Relaxed structures: P63/mcm Hf5Ge3(10-10) on F-43m ZnS(110)

1 cell of Hf5Ge3(10-10) on 2 of ZnS(110), with [0001] along [001]; the film is strained by −2.4% and −4.2% in the plane and +2.4% along its normal. The learned potential PET-MAD placed the film on the substrate, for up to three pairs of terminations. DFT then relaxed up to 6 Å on each side of the interface, with the rest of the substrate held and the rest of the film rigid, and the same atoms of each slab alone.

The interface (12 Ge, 20 Hf, 20 S and 20 Zn atoms), relaxed in r2SCAN+rVV10:
72
Lattice="0 5.3705 0 -7.595 0 0 0 0 44.8" pbc="T T F"
S -3.799 4.121 6.603
S -0.002 4.121 6.603
Zn -5.699 3.067 7.168
Zn -1.902 3.067 7.168
Zn -7.593 5.366 8.543
Zn -3.796 5.366 8.543
S -5.695 1.343 8.645
S -1.898 1.343 8.645
S -7.594 4.047 10.502
S -3.796 4.047 10.502
Zn -5.695 2.696 10.551
Zn -1.898 2.696 10.551
Zn -3.798 0 12.421
Zn 0 0 12.421
S -5.696 1.343 12.421
S -1.899 1.343 12.421
Zn -5.696 2.685 14.32
Zn -1.899 2.685 14.32
S -3.798 4.028 14.32
S 0 4.028 14.32
Zn -3.798 0 16.219
Zn 0 0 16.219
S -5.696 1.343 16.219
S -1.899 1.343 16.219
Zn -5.696 2.685 18.118
Zn -1.899 2.685 18.118
S -3.798 4.028 18.118
S 0 4.028 18.118
Zn -7.586 0.049 19.98
S -5.673 1.339 20
Zn -3.793 5.367 20.004
S -1.912 1.352 20.072
S -7.59 3.997 21.776
Zn -5.724 2.594 21.946
Zn -1.917 2.751 21.941
S -3.85 4.039 21.903
S -5.992 1.312 23.882
Zn -6.978 4.52 23.913
Zn -3.508 5.051 23.951
S -1.762 2.398 24.299
Hf -7.31 2.587 25.883
Hf -5.397 5.279 25.997
Hf -2.563 1.185 26.349
Hf -2.575 3.872 26.325
Ge -4.853 2.586 26.874
Ge -0.282 5.223 26.896
Ge -1.093 2.543 28.346
Ge -4.01 5.231 28.392
Hf -6.355 1.215 28.802
Hf -6.366 3.901 28.808
Hf -3.514 2.554 29.375
Hf -1.591 5.24 29.395
Ge -5.528 2.549 31.123
Hf -0.757 2.567 31.122
Hf -4.344 5.233 31.123
Ge -7.169 5.256 31.122
Hf -3.534 2.549 32.921
Hf -1.565 5.248 32.921
Hf -6.347 1.215 33.437
Hf -6.346 3.9 33.43
Ge -1.082 2.563 33.879
Ge -4.018 5.239 33.88
Ge -4.887 2.559 35.398
Ge -0.215 5.241 35.398
Hf -2.55 1.212 35.853
Hf -2.551 3.898 35.859
Hf -7.324 2.555 36.433
Hf -5.374 5.243 36.431
Hf -4.479 2.559 38.06
Hf -0.627 5.241 38.058
Ge -1.707 2.553 38.203
Ge -3.398 5.245 38.203

The strained slab of P63/mcm Hf5Ge3(10-10) alone (12 Ge and 20 Hf atoms), relaxed in r2SCAN+rVV10:
32
Lattice="0 5.3705 0 -7.595 0 0 0 0 25.6" pbc="T T F"
Hf -7.446 2.555 6.715
Hf -5.257 5.243 6.715
Hf -2.554 1.214 7.132
Hf -2.554 3.899 7.126
Ge -4.908 2.559 7.471
Ge -0.2 5.24 7.471
Ge -1.1 2.558 9.139
Ge -4.008 5.239 9.139
Hf -6.351 1.214 9.516
Hf -6.352 3.899 9.523
Hf -3.552 2.554 10.058
Hf -1.556 5.243 10.058
Ge -5.532 2.547 11.848
Hf -0.761 2.565 11.848
Hf -4.347 5.231 11.849
Ge -7.172 5.254 11.848
Hf -3.538 2.547 13.646
Hf -1.569 5.246 13.646
Hf -6.351 1.213 14.162
Hf -6.35 3.899 14.155
Ge -1.085 2.561 14.604
Ge -4.021 5.237 14.605
Ge -4.891 2.557 16.123
Ge -0.219 5.24 16.123
Hf -2.554 1.211 16.578
Hf -2.554 3.897 16.584
Hf -7.327 2.554 17.158
Hf -5.378 5.242 17.156
Hf -4.483 2.557 18.785
Hf -0.631 5.239 18.783
Ge -1.711 2.551 18.929
Ge -3.402 5.244 18.928

The interface (12 Ge, 20 Hf, 20 S and 20 Zn atoms), relaxed in r2SCAN+rVV10:
72
Lattice="0 5.3705 0 -7.595 0 0 0 0 44.8" pbc="T T F"
S -3.799 4.121 6.504
S -0.002 4.121 6.504
Zn -5.699 3.067 7.069
Zn -1.902 3.067 7.069
Zn -7.593 5.366 8.444
Zn -3.796 5.366 8.444
S -5.695 1.343 8.546
S -1.898 1.343 8.546
S -7.594 4.047 10.403
S -3.796 4.047 10.403
Zn -5.695 2.696 10.452
Zn -1.898 2.696 10.452
Zn -3.798 0 12.323
Zn 0 0 12.323
S -5.696 1.343 12.323
S -1.899 1.343 12.323
Zn -5.696 2.685 14.222
Zn -1.899 2.685 14.222
S -3.798 4.028 14.222
S 0 4.028 14.222
Zn -3.798 0 16.12
Zn 0 0 16.12
S -5.696 1.343 16.12
S -1.899 1.343 16.12
Zn -5.696 2.685 18.019
Zn -1.899 2.685 18.019
S -3.798 4.028 18.019
S 0 4.028 18.019
Zn -7.59 0.027 19.892
S -1.923 1.321 19.902
S -5.698 1.358 19.921
Zn -3.83 5.357 19.94
Zn -1.958 2.719 21.726
S -0.039 3.999 21.738
Zn -5.713 2.696 21.842
S -3.823 4.049 21.873
S -5.726 1.282 23.641
Zn -0.013 5.347 23.572
S -1.807 1.451 23.715
Zn -3.801 5.094 24.001
Ge -6.984 4.219 25.733
Hf -1.776 2.918 25.925
Ge -4.082 1.678 26.03
Hf -1.817 0.253 26.085
Hf -6.594 1.567 26.245
Hf -4.545 4.308 26.793
Ge -0.812 1.605 28.38
Ge -2.442 4.243 28.443
Hf -7.252 4.279 28.494
Hf -3.641 1.571 28.602
Hf -6.395 1.584 30.214
Hf -4.431 4.263 30.271
Hf -1.612 0.237 30.788
Hf -1.61 2.923 30.78
Ge -3.944 1.589 31.221
Ge -6.875 4.262 31.222
Ge -0.147 1.589 32.755
Ge -3.078 4.262 32.755
Hf -5.41 0.237 33.19
Hf -5.408 2.922 33.198
Hf -2.599 1.577 33.703
Hf -0.626 4.269 33.701
Hf -7.469 1.581 35.487
Ge -4.576 1.579 35.521
Ge -6.25 4.269 35.521
Hf -3.358 4.265 35.49
Hf -2.602 1.579 37.386
Hf -0.63 4.266 37.386
Hf -5.418 0.236 37.848
Hf -5.41 2.922 37.84
Ge -0.136 1.586 38.33
Ge -3.098 4.269 38.333

The strained slab of P63/mcm Hf5Ge3(10-10) alone (12 Ge and 20 Hf atoms), relaxed in r2SCAN+rVV10:
32
Lattice="0 5.3705 0 -7.595 0 0 0 0 25.92" pbc="T T F"
Ge -3.963 1.604 6.646
Ge -6.946 4.29 6.645
Hf -1.657 0.262 7.112
Hf -1.656 2.947 7.111
Hf -6.418 1.606 7.605
Hf -4.491 4.289 7.608
Ge -0.825 1.602 9.42
Ge -2.487 4.292 9.42
Hf -3.698 1.605 9.45
Hf -7.209 4.289 9.45
Hf -6.439 1.604 11.239
Hf -4.467 4.294 11.241
Hf -1.656 0.262 11.749
Hf -1.653 2.947 11.742
Ge -3.987 1.613 12.183
Ge -6.919 4.286 12.184
Ge -0.191 1.613 13.716
Ge -3.122 4.286 13.717
Hf -5.454 0.261 14.152
Hf -5.452 2.946 14.16
Hf -2.643 1.602 14.665
Hf -0.67 4.293 14.662
Hf -7.513 1.605 16.449
Ge -4.62 1.603 16.482
Ge -6.294 4.293 16.483
Hf -3.401 4.289 16.452
Hf -2.645 1.603 18.347
Hf -0.673 4.29 18.348
Hf -5.462 0.261 18.809
Hf -5.454 2.946 18.802
Ge -0.179 1.61 19.291
Ge -3.141 4.293 19.294

The interface (12 Ge, 20 Hf, 20 S and 20 Zn atoms), relaxed in r2SCAN+rVV10:
72
Lattice="0 5.3705 0 -7.595 0 0 0 0 44.8" pbc="T T F"
S -3.799 4.121 6.648
S -0.002 4.121 6.648
Zn -5.699 3.067 7.213
Zn -1.902 3.067 7.213
Zn -7.593 5.366 8.588
Zn -3.796 5.366 8.588
S -5.695 1.343 8.69
S -1.898 1.343 8.69
S -7.594 4.047 10.547
S -3.796 4.047 10.547
Zn -5.695 2.696 10.596
Zn -1.898 2.696 10.596
Zn -3.798 0 12.467
Zn 0 0 12.467
S -5.696 1.343 12.467
S -1.899 1.343 12.467
Zn -5.696 2.685 14.366
Zn -1.899 2.685 14.366
S -3.798 4.028 14.366
S 0 4.028 14.366
Zn -3.798 0 16.264
Zn 0 0 16.264
S -5.696 1.343 16.264
S -1.899 1.343 16.264
Zn -5.696 2.685 18.163
Zn -1.899 2.685 18.163
S -3.798 4.028 18.163
S 0 4.028 18.163
S -1.883 1.285 20
Zn -3.83 0.005 20.056
S -5.699 1.371 20.084
Zn -7.55 5.341 20.121
Zn -1.806 2.781 21.723
S -3.779 3.968 21.915
Zn -5.746 2.681 22.028
S -7.579 4.093 22.105
Zn -3.607 0.04 23.683
S -5.745 1.004 23.735
S -1.774 1.542 23.653
Zn -0.31 5.171 24.408
Hf -1.567 2.57 25.95
Hf -5.503 0.059 26.01
Ge -4.336 2.82 26.011
Ge -2.774 5.128 26.003
Hf -0.661 5.312 27.628
Hf -6.325 2.63 27.765
Hf -3.505 1.297 28.196
Hf -3.487 3.978 28.382
Ge -1.173 2.612 28.698
Ge -5.841 5.332 28.73
Ge -2.02 5.361 30.238
Ge -4.97 2.615 30.262
Hf -7.297 1.299 30.7
Hf -7.306 3.979 30.685
Hf -2.512 2.645 31.208
Hf -4.481 5.316 31.207
Hf -5.29 2.628 33.007
Ge -0.52 2.651 33.006
Ge -6.474 5.314 33.006
Hf -1.703 5.332 33.006
Hf -2.504 2.641 34.793
Hf -4.492 5.316 34.792
Hf -7.295 1.295 35.342
Hf -7.296 3.98 35.351
Ge -4.956 2.633 35.709
Ge -2.04 5.33 35.707
Ge -1.153 2.638 37.389
Ge -5.84 5.325 37.386
Hf -3.496 1.294 37.705
Hf -3.497 3.979 37.688
Hf -6.229 2.639 38.179
Hf -0.766 5.327 38.178

The strained slab of P63/mcm Hf5Ge3(10-10) alone (12 Ge and 20 Hf atoms), relaxed in r2SCAN+rVV10:
32
Lattice="0 5.3705 0 -7.595 0 0 0 0 25.6" pbc="T T F"
Ge -4.292 2.658 6.649
Ge -2.645 5.342 6.648
Hf -1.508 2.657 6.846
Hf -5.429 5.343 6.846
Hf -6.301 2.657 8.445
Hf -0.636 5.342 8.445
Hf -3.469 1.315 9.004
Hf -3.469 4 9.006
Ge -1.135 2.656 9.495
Ge -5.803 5.344 9.495
Ge -4.936 2.653 10.986
Ge -2.001 5.346 10.985
Hf -7.266 4 11.445
Hf -7.266 1.315 11.453
Hf -2.484 2.664 11.955
Hf -4.453 5.335 11.954
Hf -5.262 2.647 13.754
Ge -0.492 2.67 13.753
Ge -6.446 5.333 13.753
Hf -1.675 5.351 13.753
Hf -2.476 2.66 15.54
Hf -4.463 5.335 15.539
Hf -7.267 1.314 16.089
Hf -7.268 3.999 16.098
Ge -4.928 2.652 16.456
Ge -2.012 5.349 16.454
Ge -1.125 2.657 18.136
Ge -5.812 5.344 18.133
Hf -3.469 3.998 18.435
Hf -3.468 1.313 18.452
Hf -6.2 2.658 18.926
Hf -0.738 5.346 18.925
